Relaxed structures from a DFT study of an O vacancy near the interface of amorphous HfO2 on amorphous In3GaZn2O8

They can include metastable forms and reference structures, such as a clean host or a free molecule. Learned potentials proposed many of the starting structures, and made any amorphous part.

A reaction's end (Ga10H2Hf40In30O159Zn20, charge +2), relaxed in HSE06:
261
Lattice="11 0 0 0 11 0 0 0 26.6804" pbc="T T T"
O 4.379 5.77 0.341
In 1.733 9.242 0.292
O 5.078 0.003 0.527
O 3.491 8.277 0.726
Ga 0.839 4.071 0.75
O 10.515 5.386 0.916
In 9.649 1.819 0.954
Zn 5.076 1.867 1.092
O 0.425 7.773 1.122
O 7.035 5.302 1.426
Zn 6.917 7.395 1.438
O 7.457 9.662 1.479
O 8.873 7.351 1.578
In 9.635 9.393 1.803
O 0.601 2.588 1.907
O 0.715 10.195 1.928
In 1.891 0.933 1.96
O 1.95 5.053 1.97
In 4.848 9.507 1.965
In 3.669 6.513 2.108
Zn 7.23 0.399 2.304
In 8.9 5.266 2.339
O 3.559 2.147 2.407
Zn 5.935 4.121 2.429
Ga 0.746 6.45 2.405
O 9.254 0.407 2.477
O 6.431 2.267 2.512
O 9.168 3.205 2.759
O 5.384 7.618 2.767
O 3.115 10.397 2.945
Zn 3.022 3.801 3.268
O 2.133 7.335 3.284
O 4.604 5.022 3.448
O 5.771 10.691 3.544
O 10.509 5.943 3.656
In 1.562 9.225 3.744
Zn 4.237 0.862 3.803
Zn 7.771 2.422 3.943
O 10.28 9.088 3.904
In 10.986 3.384 3.974
O 7.904 5.623 4.227
O 0.641 1.31 4.296
In 9.95 0.113 4.515
In 5.765 6.562 4.646
In 9.237 7.376 4.658
O 1.845 3.941 4.771
O 8.009 0.652 4.911
O 7.273 8.068 4.877
In 6.611 9.903 5.298
O 3.456 1.339 5.445
O 9.807 3.708 5.637
O 7.074 3.071 5.652
O 3.853 6.878 5.742
Ga 8.084 4.642 5.828
O 1.858 9.164 5.809
In 1.512 1.26 6.22
In 2.589 5.252 6.185
O 6.301 5.465 6.315
O 4.723 9.695 6.344
O 10.687 0.032 6.524
O 9.875 7.914 6.547
Ga 3.38 8.421 6.6
Ga 4.223 0.411 6.835
Zn 5.479 3.568 6.791
In 7.597 1.386 6.896
Zn 0.29 9.16 6.957
O 7.431 10.33 7.161
O 5.542 1.552 7.357
O 3.791 4.182 7.438
O 1.006 5.541 7.448
O 8.763 5.309 7.457
In 10.559 4.006 7.632
O 2.7 0.368 7.843
O 0.821 2.304 7.917
Ga 9.09 7.065 7.927
O 9.07 2.264 8.007
Zn 6.421 6.024 8.115
O 2.946 8.095 8.421
In 10.307 0.54 8.544
O 6.314 4.019 8.741
O 7.49 7.583 8.723
O 0.514 9.72 8.875
Zn 1.36 6.678 8.977
In 6.995 9.713 9.053
O 10.339 7.001 9.284
Zn 5.369 1.329 9.36
Zn 2.085 2.046 9.367
In 4.307 4.453 9.448
In 2.624 9.96 9.436
O 7.243 1.074 9.616
In 8.027 3.287 9.565
O 4.884 10.406 9.576
O 5.28 6.384 9.717
O 9.052 9.988 9.694
O 9.992 4.236 9.772
O 3.971 2.481 9.905
O 2.66 5.608 10.181
Ga 10.496 8.76 10.256
O 10.367 1.195 10.489
In 3.693 7.361 10.605
O 2.265 0.526 10.727
Ga 9.711 5.896 10.776
O 1.255 7.838 10.752
O 7.886 5.285 11.034
In 6.923 7.105 10.978
O 6.559 9.12 11.105
In 8.477 0.496 11.186
O 1.581 3.01 11.163
O 9.094 7.643 11.329
In 10.536 3.03 11.538
O 3.453 9.153 11.535
Ga 5.067 10.157 11.533
O 8.389 2.649 11.59
Zn 0.703 0.398 11.822
In 3.528 1.947 11.929
In 2.004 4.822 12.037
O 10.802 9.674 12.029
O 5.404 0.916 12.213
O 3.98 4.052 12.196
O 10.731 5.188 12.21
O 5.152 6.821 12.43
Zn 7.506 4.051 12.459
In 1.359 8.367 12.761
O 8.061 10.694 13.019
O 10.768 1.55 13.132
In 9.093 8.776 13.082
Ga 4.827 5.218 13.282
O 2.188 6.465 13.43
O 2.574 1.007 13.541
O 5.136 9.895 13.633
H 8.928 3.02 13.845
O 6.373 4.369 13.841
O 10.669 7.616 13.897
O 7.583 7.711 13.946
Zn 5.722 8.068 13.875
H 8.866 3.739 14.05
O 1.212 3.938 13.951
Hf 6.336 0.422 14.193
Hf 0.178 5.726 14.29
Zn 3.339 10.399 14.337
Zn 9.786 0.678 14.676
Hf 1.18 2.061 14.655
O 2.243 8.781 14.668
O 4.203 5.323 15.035
O 5.218 1.961 15.077
O 9.479 5.332 15.278
O 8.053 0.509 15.373
Zn 7.986 6.655 15.444
Hf 3.072 7.024 15.414
O 0.474 10.935 15.362
O 10.441 2.404 15.649
O 4.86 7.988 15.652
Hf 5.743 3.938 15.799
O 1.315 6.061 15.977
O 2.446 2.384 16.212
O 5.845 10.773 16.157
O 3.099 10.737 16.293
O 7.444 2.862 16.398
O 6.751 5.516 16.467
Hf 9.28 3.736 16.566
Hf 1.355 9.783 16.668
Hf 4.327 1.226 16.842
O 7.668 7.942 17.007
Hf 5.812 8.936 17.176
Hf 7.761 0.924 17.307
O 2.549 7.862 17.338
O 4.595 3.42 17.352
O 10.781 8.224 17.379
O 0.164 4.203 17.593
O 9.465 10.729 17.673
Hf 2.039 3.338 17.901
Hf 0.879 6.573 17.927
O 9.239 2.162 18.212
O 8.744 4.834 18.153
O 5.931 1.292 18.301
Hf 9.036 8.823 18.335
Hf 7.082 6.058 18.396
O 5.359 7.421 18.465
O 4.523 9.904 18.519
O 7.22 10.042 18.482
O 1.269 10.714 18.456
O 3.351 1.875 18.668
O 2.264 5.164 18.807
O 0.886 2.189 19.104
Hf 10.49 0.603 19.23
O 6.024 4.784 19.337
Hf 5.231 3 19.472
Hf 10.121 3.745 19.47
O 8.375 7.243 19.517
Hf 3.699 8.175 19.461
O 10.747 5.9 19.583
O 1.551 7.687 19.727
O 10.066 9.497 19.964
Hf 5.91 10.725 20.026
Hf 2.502 0.694 20.108
O 6.827 2.415 20.501
O 4.515 1.046 20.722
O 9.845 1.989 20.688
O 8.71 4.537 20.689
O 3.657 6.592 20.738
O 2.709 9.726 20.734
Hf 1.583 5.758 20.759
O 5.078 9.059 20.916
O 0.632 0.208 20.999
O 0.51 4.003 21.076
O 4.31 3.704 21.172
Hf 9.325 6.366 21.176
Hf 0.709 9.097 21.216
O 7.354 10.625 21.353
O 2.302 1.934 21.728
O 0.155 6.996 21.906
Hf 7.516 3.475 21.978
Hf 0.312 2.135 22.116
O 8.063 7.622 22.116
Hf 4.443 5.497 22.296
O 6.453 5.203 22.396
O 2.295 5.634 22.622
Hf 3.919 9.144 22.632
Hf 4.165 2.153 22.675
Hf 8.221 9.537 22.677
O 1.983 8.579 22.83
O 10.242 9.415 22.787
O 4.221 0.042 23.124
O 8.904 5.372 23.063
O 6.22 2.357 23.235
O 8.929 2.619 23.256
O 4.835 7.386 23.291
O 0.607 0.681 23.726
O 4.072 4.039 23.666
O 0.452 3.251 23.828
Hf 7.297 6.59 23.818
Hf 1.376 6.898 23.885
O 8.641 10.923 24.243
O 7.304 8.651 24.278
O 3.221 1.819 24.568
Hf 9.744 4.219 24.554
Hf 7.554 1.703 24.668
Hf 10.527 10.252 24.707
O 6.155 0.201 24.938
O 10.957 5.918 24.923
O 3.775 9.204 24.851
O 5.778 5.807 24.998
O 2.834 6.325 25.089
Hf 4.147 0.119 25.278
Hf 1.191 1.9 25.274
O 0.615 8.517 25.252
O 8.049 3.514 25.456
O 8.443 6.236 25.481
Hf 3.865 4.34 25.632
Hf 4.525 7.398 25.61
Hf 7.311 9.904 26.092
O 10.872 0.564 26.203
O 10.603 3.118 26.204
O 9.316 9.152 26.218
O 2.174 3.512 26.284
Zn 6.777 4.681 26.304
O 5.286 3.183 26.404
Hf 10.04 7.113 26.378
O 2.4 0.289 26.521
O 7.971 0.969 26.621
O 6.069 8.306 26.572
